Relaxed structures from a DFT study of the reaction O-Sn(NMe2)3* + H2O + H2O → O-Sn(NMe2)2(OH)* + HNMe2 + H2O (co-reactant's ligand exchange; following O-H* + Sn(NMe2)4 → O-Sn(NMe2)3* + HNMe2; the grafted Sn is bonded to one O of the surface) on α-cristobalite SiO2(101) with 4.9 single silanols per nm²

They can include metastable forms and reference structures, such as a clean host or a free molecule. Learned potentials proposed many of the starting structures, and made any amorphous part.

A slab (C4H28N2O65Si32Sn), relaxed in r2SCAN+rVV10 with the first 40 atoms held:
132
Lattice="12.8567 0 0 -2.0524 12.6918 0 0 0 27.5" pbc="T T F"
H 7.08 2.814 6
H 3.353 5.987 6
H -0.375 9.16 6
H 8.755 12.333 6
H 1.73 0.184 6.474
H 10.859 3.357 6.474
H 7.132 6.53 6.474
H 3.405 9.703 6.474
O 5.86 1.102 7.332
O 2.133 4.275 7.332
O 11.262 7.448 7.332
O 7.535 10.621 7.332
Si 6.589 2.542 7.355
Si 2.862 5.715 7.355
Si -0.866 8.888 7.355
Si 8.264 12.061 7.355
Si 2.254 0.295 7.843
O 9.267 0.518 7.773
Si 11.383 3.467 7.843
O 5.539 3.691 7.773
Si 7.656 6.64 7.843
O 1.812 6.864 7.773
Si 3.929 9.813 7.843
O 10.941 10.037 7.773
O 0 2.816 7.898
O 9.129 5.989 7.898
O 5.402 9.162 7.898
O 1.675 12.335 7.898
Si 5.232 0.017 8.345
O 2.383 1.84 8.29
Si 1.505 3.19 8.345
O 11.512 5.013 8.29
Si 10.634 6.363 8.345
O 7.785 8.186 8.29
Si 6.907 9.536 8.345
O 4.058 11.358 8.29
O 7.806 2.577 8.414
O 4.078 5.75 8.414
O 0.351 8.923 8.414
O 9.481 12.096 8.414
Si 10.773 11.237 8.847
Si 9.109 1.72 8.851
O 10.408 2.679 8.863
Si 5.378 4.891 8.85
O 6.679 5.848 8.863
Si 1.651 8.065 8.855
O 2.953 9.022 8.864
O -0.774 12.185 8.867
O 5.241 0.638 9.838
O 1.538 3.828 9.824
O 10.68 7.01 9.82
O 6.91 10.182 9.826
O 5.197 4.294 10.34
O 10.496 10.66 10.328
O 8.949 1.148 10.353
O 1.48 7.493 10.359
O 0.148 2.111 11.238
O 9.235 5.318 11.203
Si 4.609 0.389 11.303
Si 0.895 3.549 11.271
Si 10.015 6.736 11.256
O 5.5 8.508 11.26
Si 6.282 9.926 11.287
O 1.778 11.661 11.285
O -0.148 4.735 11.619
O 8.985 7.926 11.604
O 3.601 1.596 11.675
O 5.267 11.116 11.685
Si 11.061 10.809 11.833
Si 9.448 1.361 11.88
Si 5.697 4.507 11.865
Si 1.954 7.684 11.897
O -0.33 10.148 11.893
O 10.916 0.74 12.132
O 7.174 3.897 12.099
O 5.817 6.075 12.217
O 3.43 7.086 12.151
O 9.571 2.926 12.26
Si 8.714 4.29 12.348
O 2.039 9.241 12.319
Si 1.156 10.601 12.345
O -1.64 12.361 12.259
O 5.789 0.403 12.411
Si 12.474 1.072 12.371
O 2.054 3.589 12.394
O 11.173 6.741 12.387
Si 4.985 7.448 12.378
O 7.472 9.936 12.381
Si -0.366 5.876 12.747
Si 8.77 9.052 12.749
O 8.389 0.602 12.83
Si 3.38 2.749 12.799
O 4.663 3.737 12.837
O 0.91 6.868 12.833
O 10.06 10.025 12.839
Si 5.083 12.277 12.799
O -0.135 1.741 13.839
O 8.92 5.001 13.805
O 1.119 11.264 13.798
O 5.219 8.072 13.861
H 0.784 1.741 14.146
H 6.141 8.199 14.128
H 9.821 4.954 14.156
O -0.713 5.175 14.178
O 8.417 8.325 14.165
O 3.035 2.135 14.253
H -0.329 4.307 14.343
H 8.704 7.409 14.264
O 4.934 11.712 14.308
H 4.419 10.905 14.538
H 3.732 1.64 14.747
H 1.987 8.605 14.914
H -1.108 11.961 15.116
H 5.626 0.458 15.212
O 4.748 0.565 15.609
H 3.508 7.995 15.56
Sn 1.801 11.484 15.605
C 2.689 8.692 15.745
N 3.234 10.053 15.814
C -1.044 12.107 16.194
H 0.987 0.494 16.405
H 10.919 11.661 16.644
H 2.174 8.398 16.669
N 0.14 11.447 16.729
H 5.017 9.537 16.77
C 4.161 10.198 16.937
H 4.535 11.221 16.994
H 3.713 9.926 17.903
C 0.292 11.633 18.163
H 1.18 11.111 18.528
H 0.368 12.688 18.462
H -0.576 11.204 18.677

A slab (C4H28N2O65Si32Sn), relaxed in r2SCAN+rVV10 with the first 40 atoms held:
132
Lattice="12.8567 0 0 -2.0524 12.6918 0 0 0 27.5" pbc="T T F"
H 7.08 2.814 6
H 3.353 5.987 6
H -0.375 9.16 6
H 8.755 12.333 6
H 1.73 0.184 6.474
H 10.859 3.357 6.474
H 7.132 6.53 6.474
H 3.405 9.703 6.474
O 5.86 1.102 7.332
O 2.133 4.275 7.332
O 11.262 7.448 7.332
O 7.535 10.621 7.332
Si 6.589 2.542 7.355
Si 2.862 5.715 7.355
Si -0.866 8.888 7.355
Si 8.264 12.061 7.355
Si 2.254 0.294 7.843
O 9.266 0.518 7.774
Si 11.383 3.467 7.843
O 5.539 3.691 7.774
Si 7.656 6.64 7.843
O 1.812 6.864 7.774
Si 3.929 9.813 7.843
O 10.942 10.037 7.774
O 0 2.816 7.898
O 9.129 5.989 7.898
O 5.402 9.162 7.898
O 1.675 12.335 7.898
Si 5.232 0.017 8.345
O 2.383 1.84 8.29
Si 1.505 3.19 8.345
O 11.512 5.013 8.29
Si 10.634 6.363 8.345
O 7.785 8.186 8.29
Si 6.907 9.536 8.345
O 4.058 11.358 8.29
O 7.806 2.577 8.414
O 4.078 5.75 8.414
O 0.351 8.923 8.414
O 9.48 12.096 8.414
Si 10.772 11.237 8.846
Si 9.109 1.72 8.851
O 10.408 2.679 8.863
Si 5.378 4.891 8.851
O 6.679 5.848 8.864
Si 1.652 8.065 8.855
O 2.953 9.022 8.864
O -0.775 12.185 8.868
O 5.243 0.64 9.837
O 1.538 3.828 9.825
O 10.678 7.009 9.821
O 6.911 10.184 9.825
O 5.196 4.295 10.341
O 10.495 10.659 10.327
O 8.95 1.146 10.352
O 1.482 7.493 10.359
O 0.149 2.112 11.242
O 9.239 5.318 11.208
Si 4.612 0.39 11.303
Si 0.898 3.55 11.273
Si 10.017 6.736 11.259
O 5.51 8.505 11.261
Si 6.285 9.926 11.287
O 1.782 11.661 11.282
O -0.143 4.736 11.623
O 8.988 7.926 11.61
O 3.603 1.595 11.677
O 5.267 11.112 11.687
Si 11.065 10.808 11.83
Si 9.451 1.357 11.878
Si 5.701 4.505 11.865
Si 1.959 7.685 11.896
O -0.325 10.145 11.886
O 10.919 0.735 12.128
O 7.177 3.893 12.094
O 3.437 7.087 12.149
O 5.822 6.073 12.219
O 9.575 2.923 12.258
Si 8.717 4.285 12.348
O 2.044 9.242 12.318
Si 1.159 10.6 12.341
O -1.634 12.36 12.254
O 5.792 0.402 12.411
Si 12.476 1.068 12.371
O 2.057 3.588 12.396
O 11.178 6.744 12.388
Si 4.992 7.447 12.378
O 7.478 9.942 12.379
Si -0.361 5.88 12.75
O 8.393 0.599 12.829
Si 3.384 2.748 12.801
O 4.667 3.735 12.838
O 0.916 6.87 12.834
Si 8.774 9.056 12.75
O 10.067 10.024 12.84
Si 5.085 12.276 12.8
O -0.135 1.729 13.842
O 8.919 4.989 13.809
O 1.116 11.262 13.794
O 5.225 8.073 13.861
H 0.784 1.73 14.149
H 6.146 8.198 14.128
H 9.817 4.936 14.164
O -0.708 5.186 14.184
O 8.413 8.336 14.169
O 3.04 2.135 14.255
H 8.719 7.43 14.285
O 4.936 11.714 14.31
H -0.3 4.334 14.367
H 4.421 10.908 14.539
H 3.738 1.642 14.75
H 1.991 8.602 14.922
H -1.11 11.942 15.096
H 5.628 0.456 15.216
O 4.749 0.564 15.613
H 3.519 8.002 15.561
Sn 1.798 11.485 15.601
C 2.696 8.693 15.75
N 3.231 10.058 15.818
C -1.059 12.079 16.176
H 0.945 0.464 16.396
H 10.908 11.609 16.612
H 2.187 8.396 16.676
N 0.134 11.442 16.717
H 5.024 9.562 16.77
C 4.159 10.212 16.94
H 4.519 11.239 17
H 3.715 9.931 17.905
C 0.272 11.619 18.153
H 1.174 11.123 18.519
H 0.312 12.675 18.459
H -0.585 11.159 18.658

A slab (C4H28N2O65Si32Sn), relaxed in r2SCAN+rVV10 with the first 40 atoms held:
132
Lattice="12.8567 0 0 -2.0524 12.6918 0 0 0 27.5" pbc="T T F"
H 7.08 2.814 6
H 3.353 5.987 6
H -0.375 9.16 6
H 8.755 12.333 6
H 1.73 0.184 6.474
H 10.859 3.357 6.474
H 7.132 6.53 6.474
H 3.405 9.703 6.474
O 5.86 1.102 7.332
O 2.133 4.275 7.332
O 11.262 7.448 7.332
O 7.535 10.621 7.332
Si 6.589 2.542 7.355
Si 2.862 5.715 7.355
Si -0.866 8.888 7.355
Si 8.264 12.061 7.355
Si 2.254 0.295 7.843
O 9.267 0.518 7.773
Si 11.383 3.467 7.843
O 5.539 3.691 7.773
Si 7.656 6.64 7.843
O 1.812 6.864 7.773
Si 3.929 9.813 7.843
O 10.941 10.037 7.773
O 0 2.816 7.898
O 9.129 5.989 7.898
O 5.402 9.162 7.898
O 1.675 12.335 7.898
Si 5.232 0.017 8.345
O 2.383 1.84 8.29
Si 1.505 3.19 8.345
O 11.512 5.013 8.29
Si 10.634 6.363 8.345
O 7.785 8.186 8.29
Si 6.907 9.536 8.345
O 4.058 11.358 8.29
O 7.806 2.577 8.414
O 4.078 5.75 8.414
O 0.351 8.923 8.414
O 9.481 12.096 8.414
Si 10.775 11.237 8.849
Si 9.109 1.721 8.851
O 10.407 2.68 8.862
Si 5.377 4.89 8.852
O 6.679 5.846 8.864
Si 1.652 8.066 8.855
O 2.954 9.021 8.863
O -0.774 12.187 8.866
O 5.239 0.639 9.84
O 1.525 3.849 9.811
O 10.672 7.007 9.822
O 6.921 10.176 9.825
O 5.187 4.292 10.342
O 10.521 10.662 10.335
O 8.952 1.152 10.355
O 1.478 7.504 10.363
O 0.123 2.147 11.234
O 9.203 5.344 11.217
Si 4.594 0.398 11.303
Si 0.874 3.583 11.254
Si 9.996 6.755 11.257
O 5.477 8.524 11.262
Si 6.264 9.94 11.276
O 1.745 11.679 11.271
O -0.167 4.772 11.596
O 8.978 7.96 11.592
O 5.255 11.147 11.622
O 3.592 1.613 11.668
Si 9.428 1.375 11.888
Si 5.672 4.513 11.872
Si 1.937 7.705 11.904
Si 11.05 10.842 11.853
O -0.344 10.183 11.984
O 7.148 3.909 12.117
O 10.9 0.773 12.161
O 5.789 6.084 12.211
O 3.411 7.106 12.175
O 9.543 2.944 12.26
O 2.025 9.264 12.323
O -1.658 12.4 12.251
O 5.759 0.389 12.428
Si 12.46 1.111 12.378
O 2.049 3.641 12.355
Si 8.688 4.307 12.357
O 11.148 6.76 12.395
Si 4.969 7.462 12.382
O 7.441 9.951 12.385
Si 1.161 10.635 12.367
Si -0.385 5.895 12.742
Si 8.75 9.077 12.743
O 8.361 0.612 12.824
Si 3.345 2.767 12.786
O 0.883 6.897 12.837
O 10.028 10.064 12.844
Si 5.067 12.267 12.782
O 4.64 3.743 12.851
O -0.121 1.793 13.834
O 8.896 5.01 13.819
O 1.211 11.33 13.809
O 5.222 8.078 13.865
H 0.81 1.81 14.111
H 6.145 8.232 14.112
O 2.917 2.164 14.216
H 9.799 4.968 14.163
O -0.718 5.171 14.165
H 8.682 7.415 14.24
O 8.406 8.335 14.155
H -0.363 4.285 14.295
O 4.967 11.622 14.255
H 4.419 10.835 14.488
H 3.483 1.558 14.786
H 2 8.607 14.883
H 6.204 0.78 15.423
H 3.505 7.954 15.524
C 2.71 8.679 15.709
Sn 1.837 11.439 15.651
N 3.305 10.022 15.754
H 5.537 2.324 15.983
N 4.19 0.723 16.062
C 5.557 1.244 16.165
H -0.392 10.471 16.181
H 2.193 8.416 16.642
H 5.06 9.424 16.711
O 0.237 10.985 16.697
C 4.248 10.141 16.869
H 4.688 11.139 16.889
H 3.273 2.333 17.032
H 2.337 0.829 17.078
C 3.34 1.247 17.143
H 5.987 1.078 17.16
H 3.795 9.923 17.845
H 3.748 1.026 18.136
